Relaxed structures from a DFT study of the reaction Si (second layer) + Ge (top layer) → Si (top layer) + Ge (second layer) (direct exchange between the top two layers; the two bonded atoms swap places directly, with no adatom or vacancy to help) on H-covered Ge(001)-2×1

They can include metastable forms and reference structures, such as a clean host or a free molecule. Learned potentials proposed many of the starting structures, and made any amorphous part.

A slab (Ge111H48Si), relaxed in r2SCAN+rVV10 with the first 64 atoms held:
160
Lattice="16.001 0 0 0 16.001 0 0 0 22.5" pbc="T T F"
H 2 0.829 6
H 6 0.829 6
H 10.001 0.829 6
H 14.001 0.829 6
H 2 3.171 6
H 6 3.171 6
H 10.001 3.171 6
H 14.001 3.171 6
H 2 4.829 6
H 6 4.829 6
H 10.001 4.829 6
H 14.001 4.829 6
H 2 7.171 6
H 6 7.171 6
H 10.001 7.171 6
H 14.001 7.171 6
H 2 8.83 6
H 6 8.83 6
H 10.001 8.83 6
H 14.001 8.83 6
H 2 11.172 6
H 6 11.172 6
H 10.001 11.172 6
H 14.001 11.172 6
H 2 12.83 6
H 6 12.83 6
H 10.001 12.83 6
H 14.001 12.83 6
H 2 15.172 6
H 6 15.172 6
H 10.001 15.172 6
H 14.001 15.172 6
Ge 2 2 7
Ge 6 2 7
Ge 10.001 2 7
Ge 14.001 2 7
Ge 2 6 7
Ge 6 6 7
Ge 10.001 6 7
Ge 14.001 6 7
Ge 2 10.001 7
Ge 6 10.001 7
Ge 10.001 10.001 7
Ge 14.001 10.001 7
Ge 2 14.001 7
Ge 6 14.001 7
Ge 10.001 14.001 7
Ge 14.001 14.001 7
Ge 0 2 8.414
Ge 4 2 8.414
Ge 8.001 2 8.414
Ge 12.001 2 8.414
Ge 0 6 8.414
Ge 4 6 8.414
Ge 8.001 6 8.414
Ge 12.001 6 8.414
Ge 0 10.001 8.414
Ge 4 10.001 8.414
Ge 8.001 10.001 8.414
Ge 12.001 10.001 8.414
Ge 0 14.001 8.414
Ge 4 14.001 8.414
Ge 8.001 14.001 8.414
Ge 12.001 14.001 8.414
Ge 4.03 0 9.822
Ge 7.968 0 9.822
Ge 12.032 0 9.823
Ge 15.968 0 9.823
Ge 4.034 4.001 9.824
Ge 7.969 4 9.82
Ge 12.032 4.001 9.823
Ge 15.971 4.001 9.823
Ge 4.034 7.999 9.824
Ge 7.969 8.001 9.82
Ge 12.033 8 9.823
Ge 15.971 8 9.823
Ge 4.03 12.001 9.822
Ge 7.968 12.001 9.822
Ge 12.032 12.001 9.823
Ge 15.968 12.001 9.823
Ge 1.999 0 11.149
Ge 9.999 -0.001 11.148
Ge 2.002 4.001 11.149
Ge 9.999 4.001 11.146
Ge 2.002 8 11.149
Ge 9.999 8 11.146
Ge 1.999 12.001 11.149
Ge 9.999 12.002 11.148
Ge 5.999 -0.001 11.318
Ge 13.999 0.001 11.323
Ge 6.004 4.004 11.322
Ge 14.002 4 11.32
Ge 6.004 7.997 11.322
Ge 14.002 8.001 11.32
Ge 5.999 12.002 11.318
Ge 13.999 12 11.323
Ge 2 2 12.512
Ge 9.998 2 12.508
Ge 2.012 6 12.513
Ge 9.987 6.001 12.512
Ge 2 10 12.511
Ge 9.998 10.001 12.508
Ge 1.999 14.001 12.511
Ge 9.998 14.001 12.513
Ge 5.999 2 12.777
Ge 13.999 2.002 12.785
Ge 6.038 6 12.795
Ge 14.003 6 12.78
Ge 5.999 10.001 12.777
Ge 13.999 9.998 12.785
Ge 5.999 14.001 12.781
Ge 13.999 14.001 12.784
Si 8.139 6.001 14.038
Ge 0.118 2.002 14.073
Ge 3.883 1.999 14.069
Ge 8.115 2.009 14.066
Ge 11.876 2.003 14.071
Ge 0.125 6 14.069
Ge 3.901 6 14.07
Ge 11.881 6 14.065
Ge 0.119 9.999 14.073
Ge 3.883 10.001 14.069
Ge 8.114 9.992 14.066
Ge 11.876 9.998 14.071
Ge 0.117 14.001 14.072
Ge 3.881 14.001 14.07
Ge 8.116 14.001 14.073
Ge 11.88 14.001 14.074
Ge 0.754 0 15.332
Ge 3.248 0 15.331
Ge 8.749 0.007 15.331
Ge 11.243 0.002 15.332
Ge 0.759 4.002 15.332
Ge 3.254 4.001 15.33
Ge 8.734 4.04 15.294
Ge 11.231 4.007 15.324
Ge 0.759 7.999 15.331
Ge 3.254 7.999 15.33
Ge 8.734 7.961 15.294
Ge 11.23 7.994 15.324
Ge 0.754 12 15.332
Ge 3.248 12 15.331
Ge 8.749 11.994 15.331
Ge 11.243 11.998 15.332
H 8.191 4.051 16.733
H 8.19 7.949 16.732
H 0.219 0 16.775
H 3.784 0.001 16.773
H 8.213 0.006 16.773
H 11.777 0.004 16.775
H 0.225 4.003 16.775
H 3.789 3.998 16.773
H 11.75 4.007 16.772
H 0.226 7.996 16.774
H 3.789 8.005 16.773
H 11.749 7.994 16.772
H 0.219 12 16.775
H 3.784 12.001 16.773
H 8.213 11.994 16.774
H 11.777 11.998 16.775

A slab (Ge111H48Si), relaxed in r2SCAN+rVV10 with the first 64 atoms held:
160
Lattice="16.001 0 0 0 16.001 0 0 0 22.5" pbc="T T F"
H 2 0.829 6
H 6 0.829 6
H 10.001 0.829 6
H 14.001 0.829 6
H 2 3.171 6
H 6 3.171 6
H 10.001 3.171 6
H 14.001 3.171 6
H 2 4.829 6
H 6 4.829 6
H 10.001 4.829 6
H 14.001 4.829 6
H 2 7.171 6
H 6 7.171 6
H 10.001 7.171 6
H 14.001 7.171 6
H 2 8.83 6
H 6 8.83 6
H 10.001 8.83 6
H 14.001 8.83 6
H 2 11.172 6
H 6 11.172 6
H 10.001 11.172 6
H 14.001 11.172 6
H 2 12.83 6
H 6 12.83 6
H 10.001 12.83 6
H 14.001 12.83 6
H 2 15.172 6
H 6 15.172 6
H 10.001 15.172 6
H 14.001 15.172 6
Ge 2 2 7
Ge 6 2 7
Ge 10.001 2 7
Ge 14.001 2 7
Ge 2 6 7
Ge 6 6 7
Ge 10.001 6 7
Ge 14.001 6 7
Ge 2 10.001 7
Ge 6 10.001 7
Ge 10.001 10.001 7
Ge 14.001 10.001 7
Ge 2 14.001 7
Ge 6 14.001 7
Ge 10.001 14.001 7
Ge 14.001 14.001 7
Ge 0 2 8.414
Ge 4 2 8.414
Ge 8.001 2 8.414
Ge 12.001 2 8.414
Ge 0 6 8.414
Ge 4 6 8.414
Ge 8.001 6 8.414
Ge 12.001 6 8.414
Ge 0 10.001 8.414
Ge 4 10.001 8.414
Ge 8.001 10.001 8.414
Ge 12.001 10.001 8.414
Ge 0 14.001 8.414
Ge 4 14.001 8.414
Ge 8.001 14.001 8.414
Ge 12.001 14.001 8.414
Ge 4.032 0 9.823
Ge 7.969 0 9.823
Ge 12.031 0 9.823
Ge 15.969 0 9.822
Ge 4.032 4.001 9.823
Ge 7.968 4 9.821
Ge 12.032 4 9.823
Ge 15.969 4.001 9.823
Ge 4.031 8 9.821
Ge 7.969 8.001 9.821
Ge 12.035 8 9.82
Ge 15.971 8.001 9.822
Ge 4.032 12 9.823
Ge 7.968 12.001 9.821
Ge 12.032 12 9.823
Ge 15.969 12.001 9.823
Ge 2 0 11.149
Ge 2 4 11.149
Ge 9.998 3.999 11.147
Ge 2.001 8 11.149
Ge 10.003 8.001 11.143
Ge 2 12.001 11.149
Ge 9.998 12.002 11.147
Ge 10 0 11.151
Ge 6.001 0 11.321
Ge 14 0 11.321
Ge 6.001 4.002 11.322
Ge 14 4.001 11.322
Ge 5.999 8.001 11.318
Ge 14.002 8 11.319
Ge 6.001 11.999 11.322
Ge 14 11.999 11.322
Ge 2 2 12.512
Ge 10 2.001 12.513
Ge 2.001 6 12.512
Ge 10.002 6.001 12.505
Ge 2.002 10.001 12.512
Ge 10.002 10 12.506
Ge 2 14.001 12.512
Ge 9.999 14 12.513
Ge 6.001 2.001 12.782
Ge 14 2 12.783
Ge 6.005 6.003 12.783
Ge 14.001 6.003 12.784
Ge 6.004 9.998 12.783
Ge 14.001 9.998 12.784
Ge 6.001 14 12.782
Ge 14 14 12.783
Ge 0.118 2 14.071
Ge 3.882 2 14.071
Ge 8.118 2.007 14.074
Ge 11.882 2.001 14.073
Ge 0.119 6.001 14.072
Ge 3.885 6.001 14.071
Ge 8.124 6.027 14.072
Ge 11.879 6.004 14.068
Ge 0.119 10 14.072
Ge 3.885 10 14.071
Ge 8.124 9.975 14.073
Ge 11.879 9.997 14.069
Ge 0.118 14.001 14.072
Ge 3.882 14 14.071
Ge 8.118 13.995 14.074
Ge 11.882 14 14.072
Ge 0.753 0 15.332
Ge 3.248 0 15.332
Ge 8.751 0 15.332
Ge 11.247 0 15.333
Ge 0.753 4 15.332
Ge 3.249 4 15.331
Ge 8.753 4.016 15.329
Ge 11.248 4.004 15.33
Ge 0.755 8 15.333
Ge 3.25 8.001 15.332
Si 8.756 8 15.291
Ge 11.206 8.001 15.322
Ge 0.754 12.001 15.332
Ge 3.249 12 15.332
Ge 8.753 11.986 15.329
Ge 11.248 11.997 15.33
H 8.236 7.999 16.69
H 0.217 -0.001 16.774
H 3.784 0.001 16.774
H 8.218 0 16.776
H 11.782 0 16.775
H 0.218 4 16.774
H 3.784 4 16.774
H 8.219 4.015 16.772
H 11.783 4.007 16.772
H 0.219 8 16.775
H 3.786 8.002 16.774
H 11.731 8.001 16.768
H 0.219 12 16.774
H 3.785 12.001 16.774
H 8.218 11.987 16.772
H 11.782 11.995 16.773

A slab (Ge111H48Si), relaxed in r2SCAN+rVV10 with the first 64 atoms held:
160
Lattice="16.001 0 0 0 16.001 0 0 0 22.5" pbc="T T F"
H 2 0.829 6
H 6 0.829 6
H 10.001 0.829 6
H 14.001 0.829 6
H 2 3.171 6
H 6 3.171 6
H 10.001 3.171 6
H 14.001 3.171 6
H 2 4.829 6
H 6 4.829 6
H 10.001 4.829 6
H 14.001 4.829 6
H 2 7.171 6
H 6 7.171 6
H 10.001 7.171 6
H 14.001 7.171 6
H 2 8.83 6
H 6 8.83 6
H 10.001 8.83 6
H 14.001 8.83 6
H 2 11.172 6
H 6 11.172 6
H 10.001 11.172 6
H 14.001 11.172 6
H 2 12.83 6
H 6 12.83 6
H 10.001 12.83 6
H 14.001 12.83 6
H 2 15.172 6
H 6 15.172 6
H 10.001 15.172 6
H 14.001 15.172 6
Ge 2 2 7
Ge 6 2 7
Ge 10.001 2 7
Ge 14.001 2 7
Ge 2 6 7
Ge 6 6 7
Ge 10.001 6 7
Ge 14.001 6 7
Ge 2 10.001 7
Ge 6 10.001 7
Ge 10.001 10.001 7
Ge 14.001 10.001 7
Ge 2 14.001 7
Ge 6 14.001 7
Ge 10.001 14.001 7
Ge 14.001 14.001 7
Ge 0 2 8.414
Ge 4 2 8.414
Ge 8.001 2 8.414
Ge 12.001 2 8.414
Ge 0 6 8.414
Ge 4 6 8.414
Ge 8.001 6 8.414
Ge 12.001 6 8.414
Ge 0 10.001 8.414
Ge 4 10.001 8.414
Ge 8.001 10.001 8.414
Ge 12.001 10.001 8.414
Ge 0 14.001 8.414
Ge 4 14.001 8.414
Ge 8.001 14.001 8.414
Ge 12.001 14.001 8.414
Ge 4.032 0 9.823
Ge 7.968 0 9.821
Ge 12.032 0 9.823
Ge 15.969 0 9.823
Ge 4.031 4 9.821
Ge 7.969 4 9.821
Ge 12.035 4 9.82
Ge 15.97 4 9.822
Ge 4.032 8 9.823
Ge 7.967 8.001 9.821
Ge 12.032 8 9.823
Ge 15.969 8 9.823
Ge 4.032 12.001 9.823
Ge 7.969 12.001 9.822
Ge 12.031 12.001 9.823
Ge 15.969 12.001 9.822
Ge 2 0 11.149
Ge 9.998 -0.001 11.147
Ge 2.001 4 11.149
Ge 10.003 4 11.143
Ge 2 8 11.149
Ge 9.998 8.002 11.147
Ge 2 12.001 11.149
Ge 10 12.001 11.151
Ge 6.001 0.002 11.322
Ge 14 0.001 11.322
Ge 5.999 4 11.318
Ge 14.002 4 11.319
Ge 6.001 7.999 11.322
Ge 14 7.999 11.322
Ge 6.001 12.001 11.321
Ge 14 12.001 11.321
Ge 2.002 2 12.512
Ge 10.002 2.001 12.506
Ge 2.001 6 12.512
Ge 10.002 6 12.505
Ge 2 10.001 12.512
Ge 10 10 12.513
Ge 2 14.001 12.512
Ge 9.999 14.002 12.513
Ge 6.005 2.003 12.783
Ge 14.001 2.003 12.784
Ge 6.005 5.997 12.783
Ge 14.001 5.998 12.784
Ge 6 10 12.782
Ge 14 10 12.783
Ge 6.001 14.002 12.783
Ge 14 14.001 12.783
Ge 0.119 2.001 14.072
Ge 3.885 2 14.071
Ge 8.124 2.027 14.073
Ge 11.879 2.004 14.069
Ge 0.119 6 14.072
Ge 3.885 6 14.071
Ge 8.125 5.975 14.072
Ge 11.879 5.996 14.068
Ge 0.118 10.001 14.072
Ge 3.882 10 14.071
Ge 8.117 9.995 14.073
Ge 11.882 10 14.072
Ge 0.118 14.001 14.072
Ge 3.882 14.001 14.071
Ge 8.118 14.008 14.074
Ge 11.882 14.002 14.072
Ge 0.754 0 15.332
Ge 3.249 0 15.332
Ge 8.753 0.015 15.329
Ge 11.248 0.004 15.33
Ge 0.754 4 15.333
Ge 3.25 4 15.332
Si 8.757 4.001 15.291
Ge 11.206 4 15.322
Ge 0.754 8 15.332
Ge 3.249 8 15.331
Ge 8.753 7.986 15.329
Ge 11.248 7.997 15.33
Ge 0.753 12.001 15.332
Ge 3.248 12.001 15.332
Ge 8.751 12.001 15.332
Ge 11.247 12.001 15.333
H 8.237 4.001 16.69
H 0.218 0 16.774
H 3.785 0.001 16.774
H 8.219 0.013 16.772
H 11.783 0.006 16.773
H 0.22 3.999 16.775
H 3.785 4 16.774
H 11.732 4.001 16.767
H 0.218 8 16.774
H 3.785 8.001 16.774
H 8.219 7.985 16.772
H 11.782 7.994 16.773
H 0.218 12 16.774
H 3.784 12.001 16.774
H 8.217 12.001 16.776
H 11.781 12.001 16.775

A slab (Ge111H48Si), relaxed in r2SCAN+rVV10 with the first 64 atoms held:
160
Lattice="16.001 0 0 0 16.001 0 0 0 25" pbc="T T F"
H 2 0.829 6
H 6 0.829 6
H 10.001 0.829 6
H 14.001 0.829 6
H 2 3.171 6
H 6 3.171 6
H 10.001 3.171 6
H 14.001 3.171 6
H 2 4.829 6
H 6 4.829 6
H 10.001 4.829 6
H 14.001 4.829 6
H 2 7.171 6
H 6 7.171 6
H 10.001 7.171 6
H 14.001 7.171 6
H 2 8.83 6
H 6 8.83 6
H 10.001 8.83 6
H 14.001 8.83 6
H 2 11.172 6
H 6 11.172 6
H 10.001 11.172 6
H 14.001 11.172 6
H 2 12.83 6
H 6 12.83 6
H 10.001 12.83 6
H 14.001 12.83 6
H 2 15.172 6
H 6 15.172 6
H 10.001 15.172 6
H 14.001 15.172 6
Ge 2 2 7
Ge 6 2 7
Ge 10.001 2 7
Ge 14.001 2 7
Ge 2 6 7
Ge 6 6 7
Ge 10.001 6 7
Ge 14.001 6 7
Ge 2 10.001 7
Ge 6 10.001 7
Ge 10.001 10.001 7
Ge 14.001 10.001 7
Ge 2 14.001 7
Ge 6 14.001 7
Ge 10.001 14.001 7
Ge 14.001 14.001 7
Ge 0 2 8.414
Ge 4 2 8.414
Ge 8.001 2 8.414
Ge 12.001 2 8.414
Ge 0 6 8.414
Ge 4 6 8.414
Ge 8.001 6 8.414
Ge 12.001 6 8.414
Ge 0 10.001 8.414
Ge 4 10.001 8.414
Ge 8.001 10.001 8.414
Ge 12.001 10.001 8.414
Ge 0 14.001 8.414
Ge 4 14.001 8.414
Ge 8.001 14.001 8.414
Ge 12.001 14.001 8.414
Ge 4.03 0 9.822
Ge 7.968 0 9.822
Ge 12.032 0 9.823
Ge 15.968 0 9.823
Ge 4.034 4.002 9.823
Ge 7.969 3.999 9.82
Ge 12.032 4.001 9.823
Ge 15.971 4.001 9.823
Ge 4.034 7.999 9.824
Ge 7.969 8.001 9.82
Ge 12.033 8 9.823
Ge 15.971 8.001 9.823
Ge 4.03 12.001 9.821
Ge 7.968 12.001 9.822
Ge 12.031 12.001 9.823
Ge 15.968 12.001 9.823
Ge 1.999 0 11.149
Ge 9.999 -0.001 11.148
Ge 2.003 4.001 11.149
Ge 9.999 4 11.146
Ge 2.002 8 11.148
Ge 9.999 8 11.146
Ge 1.999 12.001 11.149
Ge 9.999 12.002 11.148
Ge 5.999 -0.001 11.318
Ge 13.999 0.001 11.323
Ge 6.004 4.004 11.322
Ge 14.002 4 11.319
Ge 6.004 7.997 11.322
Ge 14.002 8.001 11.319
Ge 5.999 12.002 11.318
Ge 13.999 12 11.323
Ge 1.999 2 12.511
Ge 9.997 2 12.508
Ge 2.012 6.001 12.513
Ge 9.986 6.001 12.511
Ge 1.999 10 12.51
Ge 9.997 10.001 12.508
Ge 1.998 14.001 12.512
Ge 9.998 14.001 12.513
Ge 5.998 2 12.777
Ge 13.998 2.002 12.785
Ge 6.038 6 12.795
Ge 14.003 6 12.779
Ge 5.998 10.001 12.776
Ge 13.998 9.999 12.785
Ge 5.999 14.001 12.78
Ge 13.998 14.001 12.784
Si 8.139 6.001 14.037
Ge 0.118 2.002 14.072
Ge 3.883 1.999 14.069
Ge 8.114 2.009 14.066
Ge 11.875 2.003 14.071
Ge 0.124 6 14.068
Ge 3.901 6.001 14.07
Ge 11.88 6 14.064
Ge 0.118 10 14.071
Ge 3.883 10.001 14.068
Ge 8.114 9.992 14.065
Ge 11.875 9.997 14.072
Ge 0.117 14.001 14.072
Ge 3.881 14 14.07
Ge 8.115 14.001 14.072
Ge 11.879 14.001 14.073
Ge 0.753 0.001 15.332
Ge 3.248 0.001 15.331
Ge 8.747 0.007 15.332
Ge 11.243 0.002 15.332
Ge 0.757 4.002 15.331
Ge 3.254 4.001 15.329
Ge 8.733 4.04 15.295
Ge 11.231 4.007 15.323
Ge 0.758 7.999 15.33
Ge 3.254 8 15.329
Ge 8.732 7.961 15.294
Ge 11.23 7.993 15.324
Ge 0.753 12 15.332
Ge 3.248 12 15.33
Ge 8.747 11.994 15.33
Ge 11.242 11.999 15.331
H 8.19 4.052 16.734
H 8.189 7.949 16.733
H 0.218 0 16.775
H 3.785 0.001 16.773
H 8.211 0.005 16.774
H 11.776 0.004 16.774
H 0.223 4.003 16.774
H 3.788 3.997 16.772
H 11.749 4.008 16.771
H 0.225 7.997 16.773
H 3.788 8.006 16.771
H 11.748 7.992 16.772
H 0.218 11.999 16.775
H 3.785 12 16.772
H 8.212 11.996 16.773
H 11.775 11.998 16.775
